Relaxed surfaces of Ba4Bi2Pt (I-42d)

Miller indices refer to the conventional cell with roughly a = 10.3 Å, c = 10.3 Å. A slab's termination, or an adsorbate's site, needn't be the most stable one. Unless it was free, the lattice is the bulk crystal's, which may come from another functional.

A (100) slab (24 Ba, 12 Bi and 6 Pt atoms), relaxed in r2SCAN+rVV10 with the first 19 atoms held:
42
Lattice="10.2669 0 0 0 10.3558 0 0 0 31.2003" pbc="T T F"
Bi 2.567 1.294 12.52
Ba 1.929 4.661 13.033
Ba 3.204 8.284 13.033
Pt 5.133 5.178 13.755
Pt 0 7.767 13.755
Ba 8.338 4.661 14.478
Ba 7.063 8.284 14.478
Bi 7.7 1.294 14.991
Ba 0.722 0.517 15.685
Ba 4.411 2.072 15.685
Bi 1.236 3.883 16.322
Bi 3.898 9.061 16.322
Ba 4.411 5.695 16.96
Ba 0.722 7.25 16.96
Bi 7.7 6.472 17.653
Ba 8.338 3.106 18.167
Ba 7.063 9.839 18.167
Pt 0 0 18.889
Pt 5.133 2.589 18.889
Ba 7.695 1.298 8.634
Pt 0.237 0.189 9.164
Pt 4.888 2.414 9.176
Ba 1.717 3.081 9.369
Ba 3.407 9.875 9.373
Bi 2.562 6.479 9.966
Ba 5.738 5.555 10.461
Ba 9.653 7.395 10.472
Bi 8.871 3.908 10.957
Bi 6.52 9.046 10.959
Ba 9.59 0.55 12.023
Ba 5.81 2.05 12.029
Ba 2.044 2.925 19.519
Ba 3.286 9.581 19.985
Bi 2.458 6.28 20.216
Ba 9.436 7.201 20.567
Ba 5.826 5.815 20.745
Bi 6.628 9.076 21.552
Bi 8.71 3.94 21.65
Ba 9.631 0.645 21.91
Ba 5.756 1.946 21.949
Bi 2.528 1.515 22.734
Ba 1.408 4.614 23.205

A (100) slab (24 Ba, 12 Bi and 6 Pt atoms), relaxed in r2SCAN+rVV10 with the first 20 atoms held:
42
Lattice="10.2669 0 0 0 10.3558 0 0 0 31.2003" pbc="T T F"
Ba 1.929 4.661 12.311
Ba 3.204 8.284 12.311
Pt 5.133 5.178 13.033
Pt 0 7.767 13.033
Ba 8.338 4.661 13.755
Ba 7.063 8.284 13.755
Bi 7.7 1.294 14.269
Ba 0.722 0.517 14.963
Ba 4.411 2.072 14.963
Bi 1.236 3.883 15.6
Bi 3.898 9.061 15.6
Ba 4.411 5.695 16.238
Ba 0.722 7.25 16.238
Bi 7.7 6.472 16.931
Ba 8.338 3.106 17.445
Ba 7.063 9.839 17.445
Pt 0 0 18.167
Pt 5.133 2.589 18.167
Ba 1.929 3.106 18.889
Ba 3.204 9.839 18.889
Ba 1.758 3.595 8.511
Pt 4.568 2.777 8.558
Ba 3.87 10.1 8.637
Bi 2.491 6.886 9.124
Ba 5.615 5.578 9.682
Ba 9.543 7.202 10.084
Bi 8.917 3.908 10.337
Bi 6.562 8.988 10.372
Ba 9.454 0.627 11.248
Ba 5.861 2.085 11.196
Bi 2.503 1.28 11.693
Bi 2.503 6.487 19.508
Ba 5.861 5.682 20.004
Ba 9.454 7.14 19.953
Bi 6.562 9.135 20.828
Bi 8.917 3.859 20.863
Ba 9.543 0.564 21.116
Ba 5.615 2.189 21.518
Bi 2.491 0.881 22.077
Pt 4.568 4.99 22.643
Ba 3.87 8.023 22.563
Ba 1.758 4.171 22.689

A (100) slab (24 Ba, 12 Bi and 6 Pt atoms), relaxed in r2SCAN+rVV10 with the first 17 atoms held:
42
Lattice="10.2669 0 0 0 10.3558 0 0 0 30.5071" pbc="T T F"
Ba 4.411 5.695 12.34
Ba 0.722 7.25 12.34
Bi 7.7 6.472 13.033
Ba 8.338 3.106 13.547
Ba 7.063 9.839 13.547
Pt 0 0 14.269
Pt 5.133 2.589 14.269
Ba 1.929 3.106 14.991
Ba 3.204 9.839 14.991
Bi 2.567 6.472 15.505
Ba 5.855 5.695 16.198
Ba 9.545 7.25 16.198
Bi 9.031 3.883 16.836
Bi 6.369 9.061 16.836
Ba 9.545 0.517 17.474
Ba 5.855 2.072 17.474
Bi 2.567 1.294 18.167
Bi 2.567 1.294 7.998
Ba 2.339 4.595 8.511
Ba 2.794 8.35 8.511
Pt 5.063 5.856 9.349
Pt 0.07 7.089 9.349
Ba 8.381 4.626 9.813
Ba 7.019 8.318 9.813
Bi 7.7 1.294 10.53
Ba 0.702 0.587 10.925
Ba 4.431 2.001 10.925
Bi 1.263 3.88 11.704
Bi 3.87 9.065 11.704
Ba 1.927 4.676 18.691
Ba 3.207 8.269 18.691
Pt 5.312 5.428 19.474
Pt 10.088 7.517 19.474
Ba 8.396 4.581 20.105
Ba 7.004 8.364 20.105
Bi 7.7 1.294 20.624
Ba 0.731 0.844 21.301
Ba 4.402 1.745 21.301
Bi 1.613 4.036 22.147
Bi 3.52 8.909 22.147
Ba 4.582 5.733 22.355
Ba 0.551 7.212 22.355

A (112) slab (24 Ba, 12 Bi and 6 Pt atoms), relaxed in r2SCAN+rVV10 with the first 18 atoms held:
42
Lattice="8.9171 0 0 0 14.5196 0 0 0 28.1978" pbc="T T F"
Ba 5.464 1.755 11.867
Ba 1.006 9.134 11.867
Ba 4.033 11.743 12.116
Ba 8.491 13.666 12.116
Ba 2.396 5.385 12.858
Ba 6.854 5.505 12.858
Bi 8.8 2.689 13.291
Bi 4.341 8.201 13.291
Ba 2.626 0.854 14.293
Ba 7.085 10.036 14.293
Bi 1.415 11.831 14.384
Bi 5.873 13.579 14.384
Pt 4.356 3.63 14.891
Pt 8.814 7.26 14.891
Ba 6.916 1.875 16.082
Ba 2.458 9.015 16.082
Ba 1.026 4.483 16.331
Ba 5.485 6.406 16.331
Ba 6.759 3.875 8.111
Ba 2.3 7.014 8.111
Ba 8.488 11.631 8.581
Ba 4.03 13.778 8.581
Bi 7.369 0.484 8.811
Bi 2.911 10.406 8.811
Bi 4.139 4.69 9.895
Bi 8.598 6.2 9.895
Ba 1.21 2.551 10.107
Ba 5.669 8.339 10.107
Pt 2.839 0.08 11.116
Pt 7.297 10.81 11.116
Ba 8.281 12.646 17.293
Ba 3.822 12.763 17.293
Bi 1.516 1.018 17.567
Bi 5.975 9.871 17.567
Pt 6.03 0.315 18.577
Bi 7.289 4.601 18.576
Bi 2.83 6.289 18.576
Pt 1.572 10.575 18.577
Ba 4.162 2.987 18.74
Ba 8.621 7.902 18.74
Ba 8.207 1.702 19.969
Ba 3.748 9.188 19.969

A (211) slab (24 Ba, 12 Bi and 6 Pt atoms), relaxed in r2SCAN+rVV10 with the first 16 atoms held:
42
Lattice="8.9171 0 0 0.1029 14.5822 0 0 0 28.3977" pbc="T T F"
Ba 1.729 5.327 12.103
Ba 6.357 7.388 12.097
Ba 7.973 13.651 12.55
Ba 3.515 13.711 12.653
Pt 1.452 1.765 13.163
Bi 5.947 10.913 13.183
Ba 7.808 3.672 14.093
Bi 4.473 5.372 14.193
Pt 8.917 7.229 14.213
Ba 3.33 8.902 14.236
Bi 1.489 11.783 14.699
Bi 5.925 0.846 14.776
Ba 3.181 2.629 15.869
Ba 7.788 9.86 15.904
Ba 0.343 0.076 16.295
Ba 4.736 12.598 16.3
Ba 3.936 0.49 8.223
Ba 5.079 6.141 8.592
Ba 0.506 6.57 8.588
Bi 2.689 3.651 8.803
Pt 7.14 8.522 9.337
Bi 1.725 12.967 9.726
Ba 4.925 10.929 9.853
Ba 0.134 1.601 9.991
Bi 3.01 8.109 10.528
Pt 5.832 14.49 10.45
Bi 7.405 4.507 10.565
Ba 0.3 10.1 11.232
Ba 4.663 2.635 11.66
Ba 6.475 6.356 16.803
Ba 2.16 6.426 17.192
Pt 4.425 9.366 17.208
Bi 8.89 3.554 17.595
Pt 3.046 0.084 17.971
Ba 6.066 1.405 18.304
Ba 1.689 11.155 18.381
Bi 7.521 12.744 18.656
Bi 8.755 8.205 19.064
Bi 4.48 4.508 19.239
Ba 5.935 9.906 19.694
Ba 2.107 2.072 19.829
Ba 7.679 5.248 20.33

A (101) slab (32 Ba, 16 Bi and 8 Pt atoms), relaxed in r2SCAN+rVV10 with the first 26 atoms held:
56
Lattice="8.9171 0 0 2.9038 16.7899 0 0 0 30.3821" pbc="T T F"
Bi 4.341 0.083 12.423
Ba 7.085 2.173 12.368
Bi 10.252 8.478 12.423
Ba 4.078 10.568 12.368
Ba 3.847 5.929 13.403
Ba 9.758 14.324 13.403
Ba 8.306 5.825 13.463
Ba 5.299 14.22 13.463
Pt 8.814 0.072 14.28
Pt 5.808 8.467 14.28
Ba 2.458 2.189 14.428
Ba 8.368 10.583 14.428
Bi 5.793 3.711 15.191
Bi 2.786 12.106 15.191
Ba 5.485 0.057 15.954
Ba 2.478 8.452 15.954
Pt 1.349 5.328 16.102
Pt 7.26 13.723 16.102
Ba 6.936 6.79 16.919
Ba 3.93 15.185 16.919
Ba 8.537 2.627 16.979
Ba 5.53 11.022 16.979
Bi 2.867 1.121 17.959
Ba 3.91 4.409 18.014
Bi 8.777 9.516 17.959
Ba 9.82 12.804 18.014
Bi 8.819 7.81 7.857
Ba 8.197 4.44 8.592
Ba 5.3 12.053 8.704
Pt 7.144 1.257 9.434
Pt 4.158 9.571 9.477
Ba 2.706 6.82 9.598
Ba 10.105 10.637 9.568
Ba 8.851 15.253 9.695
Ba 4.26 2.464 9.794
Bi 2.931 13.715 10.548
Ba 6.95 8.479 10.638
Bi 5.799 5.226 10.768
Ba 0.878 0.219 10.928
Bi 1.407 3.748 11.347
Bi 7.423 12.255 11.384
Bi 4.311 8.017 19.005
Bi 10.256 16.482 19.001
Ba 7.007 14.703 19.354
Bi 7.298 4.267 19.661
Bi 4.23 12.756 19.772
Ba 9.984 6.42 19.926
Ba 5.156 1.868 20.604
Ba 0.884 2.114 20.698
Ba 6.698 10.236 20.745
Ba 1.939 10.099 20.802
Pt 8.772 12.637 20.894
Pt 3.134 4.086 21.013
Ba 10.932 14.394 21.622
Ba 5.58 6.263 21.805
Bi 8.547 8.024 22.563

A (001) slab (32 Ba, 16 Bi and 8 Pt atoms), relaxed in r2SCAN+rVV10 with the first 18 atoms held:
56
Lattice="10.2669 0 0 0 20.5338 0 0 0 26.1558" pbc="T T F"
Bi 1.236 2.567 11.783
Bi 9.031 7.7 11.783
Bi 1.236 12.834 11.783
Bi 9.031 17.967 11.783
Ba 8.338 4.411 12.561
Ba 1.929 5.855 12.561
Ba 8.338 14.678 12.561
Ba 1.929 16.122 12.561
Pt 5.133 5.133 13.078
Pt 5.133 15.4 13.078
Ba 4.411 1.929 13.595
Ba 5.855 8.338 13.595
Ba 4.411 12.196 13.595
Ba 5.855 18.605 13.595
Bi 7.7 1.236 14.372
Bi 2.567 9.031 14.372
Bi 7.7 11.503 14.372
Bi 2.567 19.298 14.372
Ba 0.41 2.924 8.468
Ba 9.856 17.61 8.468
Ba 9.587 6.799 8.59
Ba 0.68 13.734 8.59
Pt 0 0 8.664
Bi 2.555 6.111 9.04
Bi 7.711 14.423 9.04
Bi 7.518 4.096 9.083
Bi 2.749 16.438 9.083
Ba 4.381 2.955 9.867
Ba 5.886 17.579 9.867
Ba 5.686 6.913 10.164
Ba 4.581 13.621 10.164
Ba 8.265 0.734 10.914
Ba 2.002 19.8 10.914
Pt 5.133 0 11.018
Ba 2.11 9.484 11.001
Ba 8.157 11.049 11.001
Pt 5.133 10.267 11.135
Pt 0.011 5.15 15.078
Ba 9.511 8.107 15.143
Ba 0.756 12.427 15.143
Pt 10.256 15.384 15.078
Ba 0.742 1.948 15.295
Ba 9.525 18.586 15.295
Ba 3.287 5.686 16.011
Ba 6.98 14.847 16.011
Ba 7.208 4.416 16.215
Ba 3.059 16.118 16.215
Bi 4.293 2.669 17.122
Bi 6.236 7.693 17.104
Bi 4.031 12.841 17.104
Bi 5.974 17.865 17.122
Pt 0 0 17.521
Ba 3.336 9.563 17.571
Ba 6.931 10.971 17.571
Ba 7.249 0.427 17.699
Ba 3.018 20.107 17.699

A (103) slab (64 Ba, 32 Bi and 16 Pt atoms), relaxed in r2SCAN+rVV10 with the first 50 atoms held:
112
Lattice="17.0392 0 0 -6.1863 19.5797 0 0 0 28.8878" pbc="T T F"
Pt 10.147 3.206 12.399
Bi 5.458 4.416 12.414
Pt 7.054 12.996 12.399
Bi 2.364 14.206 12.414
Ba -1.936 8.132 12.497
Ba -5.029 17.922 12.497
Ba 11.922 0.406 12.659
Ba 1.805 5.197 12.686
Ba 8.829 10.196 12.659
Ba -1.288 14.987 12.686
Bi 11.686 7.78 12.808
Bi 8.593 17.569 12.808
Ba 7.311 1.553 12.93
Ba 4.218 11.343 12.93
Ba 15.729 1.609 12.957
Ba 12.636 11.399 12.957
Ba 8.686 6.105 13.119
Ba 5.593 15.895 13.119
Pt -1.466 4.92 13.217
Bi 1.677 8.605 13.202
Pt -4.559 14.71 13.217
Bi -1.416 18.395 13.202
Ba 3.389 1.828 14.16
Ba 0.296 11.618 14.16
Bi 6.301 8.671 14.444
Bi 3.208 18.461 14.444
Ba 12.617 4.744 14.728
Ba 9.524 14.533 14.728
Pt 0.867 0.274 15.671
Bi 13.217 1.484 15.686
Pt -2.226 10.064 15.671
Bi 10.124 11.274 15.686
Ba 5.824 5.201 15.769
Ba 2.731 14.99 15.769
Ba -0.451 7.264 15.931
Ba -3.544 17.054 15.931
Ba 9.565 2.265 15.958
Ba 6.472 12.055 15.958
Bi 2.406 4.848 16.08
Bi -0.687 14.638 16.08
Ba 11.978 8.411 16.202
Ba 3.356 8.467 16.229
Ba 8.885 18.201 16.202
Ba 0.263 18.257 16.229
Ba -0.593 3.173 16.391
Ba -3.687 12.963 16.391
Pt 6.294 1.989 16.489
Bi 9.437 5.673 16.474
Pt 3.201 11.778 16.489
Bi 6.344 15.463 16.474
Bi 7.674 14.477 7.986
Ba -0.042 0.621 8.406
Ba -3.1 10.377 8.371
Ba 7.424 11.149 8.834
Ba 10.516 0.424 8.866
Bi 14.478 7.169 9.073
Bi 11.622 17.102 9.115
Bi 7.102 1.106 9.319
Bi 3.915 10.822 9.387
Ba 7.877 17.646 9.398
Ba 4.152 3.429 9.488
Ba 10.885 8.064 9.54
Ba 1.054 13.178 9.5
Bi 13.899 1.721 9.65
Ba -0.45 4.56 9.677
Ba -2.026 18.531 9.715
Pt 2.305 5.945 9.768
Ba 1.07 8.78 9.768
Bi 10.987 11.461 9.759
Ba 4.926 14.22 9.838
Ba -3.61 14.342 9.847
Pt -0.778 15.742 9.791
Ba 8.242 4.279 10.079
Pt 8.062 7.534 10.373
Pt 4.841 17.639 10.464
Ba 9.528 14.446 10.835
Bi -1.428 11.501 11.047
Bi 1.645 1.78 11.072
Ba 12.85 4.708 11.06
Ba 4.908 7.711 11.213
Ba 1.72 17.465 11.314
Ba 4.98 18.495 17.57
Ba 8.016 8.696 17.673
Ba 3.208 1.66 17.831
Bi 14.069 5.622 17.834
Bi 11.003 15.516 17.826
Ba 0.339 11.551 18.051
Pt 2.346 16.849 18.428
Pt 5.504 6.73 18.512
Ba 7.246 3.957 18.804
Ba -2.793 9.222 19.047
Ba 13.616 1.971 19.145
Bi 0.856 8.262 19.121
Pt 11.134 8.714 19.102
Ba 10.544 11.746 19.148
Ba 4.232 14.014 19.058
Pt 8.034 18.551 19.115
Ba -5.948 18.971 19.211
Ba 2.896 5.542 19.349
Bi -2.1 18.21 19.254
Ba 11.068 5.635 19.41
Ba 8.011 15.355 19.379
Bi 7.009 11.817 19.498
Ba -0.149 15.109 19.487
Bi 10.007 2.013 19.57
Bi 0.434 2.747 19.81
Bi -2.871 12.515 19.774
Ba 3.969 10.057 20.03
Ba 1.405 19.077 20.031
Ba -0.947 5.691 20.507
Ba -3.999 15.511 20.494
Bi 1.845 12.624 20.903
